Relaxed surfaces of W3C2Pt (P-6m2)

Miller indices refer to the conventional cell with roughly a = 2.9 Å, c = 10.2 Å. A slab's termination, or an adsorbate's site, needn't be the most stable one. Unless it was free, the lattice is the bulk crystal's, which may come from another functional.

A (0001) slab with Pt beyond the crystal's formula (C2Pt2W3), relaxed in r2SCAN:
7
Lattice="2.8956 0 0 -1.4478 2.5077 0 0 0 24.7861" pbc="T T F"
Pt 0 1.672 7.485
W 0 0 9.576
C 0 1.672 10.963
W 0 0 12.393
C 0 1.672 13.823
W 0 0 15.21
Pt 0 1.672 17.301
